Au2InO4 (I41/a)

This crystal was built from Cu2InO4 (I41/a; itself a constructed crystal) by replacing Cu by Au.

Method
VASP relaxed the cell in r2SCAN, with PBE PAW potentials (O, In_d, Au), a 520 eV cutoff, Gaussian smearing of 0.1 eV. A copy was also relaxed with PBEsol (VASP) and the machine-learned potential MACE-MPA-0.

Computing times, on virtual CPUs of a shared Intel Xeon server
Method | k-points | One run
r2SCAN (VASP) | 7×7×7 | not given
r2SCAN (GPAW) | 7×7×7 | 11 min on 8 CPUs
PBEsol (VASP) | 7×7×7 | not given
TASK (VASP) | 7×7×7 | not given
MACE-MPA-0 | n/a | under 1 s on 1 CPU
One run is the wall time to compute the 14-atom cell from scratch, at fixed geometry with those k-points, plus any analysis of its bands, orbitals and charges, which differs between methods.

The density of states is a broadened average over interpolated bands, and can be 20% or more from the value at the Fermi level itself.

Properties
Property | Method and value
Formation energy (eV/atom) | r2SCAN gives −0.680, PBEsol gives −0.625, MACE-MPA-0 gives −0.702
Volume per atom (Å³) | r2SCAN gives 12.39, PBEsol gives 12.26, MACE-MPA-0 gives 12.91
Bulk modulus (GPa) | MACE-MPA-0 gives 119
Density of states within 0.4 eV of E_F (states/eV per atom) | r2SCAN gives 0.47, PBEsol gives 0.46

It has no band gap in r2SCAN, and the states at the Fermi level are mainly Au d and O p. In GPAW, r2SCAN gives a formation energy of −0.585 eV/atom. The hybrid HSE06 in the program VASP has no result, as it failed a test of convergence.

Stability
At 0 K, MACE-MPA-0 finds no imaginary vibration at the zone centre.

Structure
The crystal is tetragonal (I41/a). Its primitive cell in fractional coordinates:
a, b, c = 6.536, 6.536, 6.536 Å; α, β, γ = 126.78°, 126.78°, 78.61°
O 0.2709 0.1216 0.4951
O 0.4791 0.1284 0.0049
O 0.8716 0.8765 0.3507
O 0.8784 0.3735 0.1493
O 0.6265 0.7757 0.5049
O 0.1235 0.4743 0.9951
O 0.5257 0.5209 0.6493
O 0.2243 0.7291 0.8507
Au 0.375 0.125 0.25
Au 0.875 0.125 0.25
Au 0.875 0.125 0.75
Au 0.875 0.625 0.75
In 0.25 0.75 0.5
In 0.5 0.5 0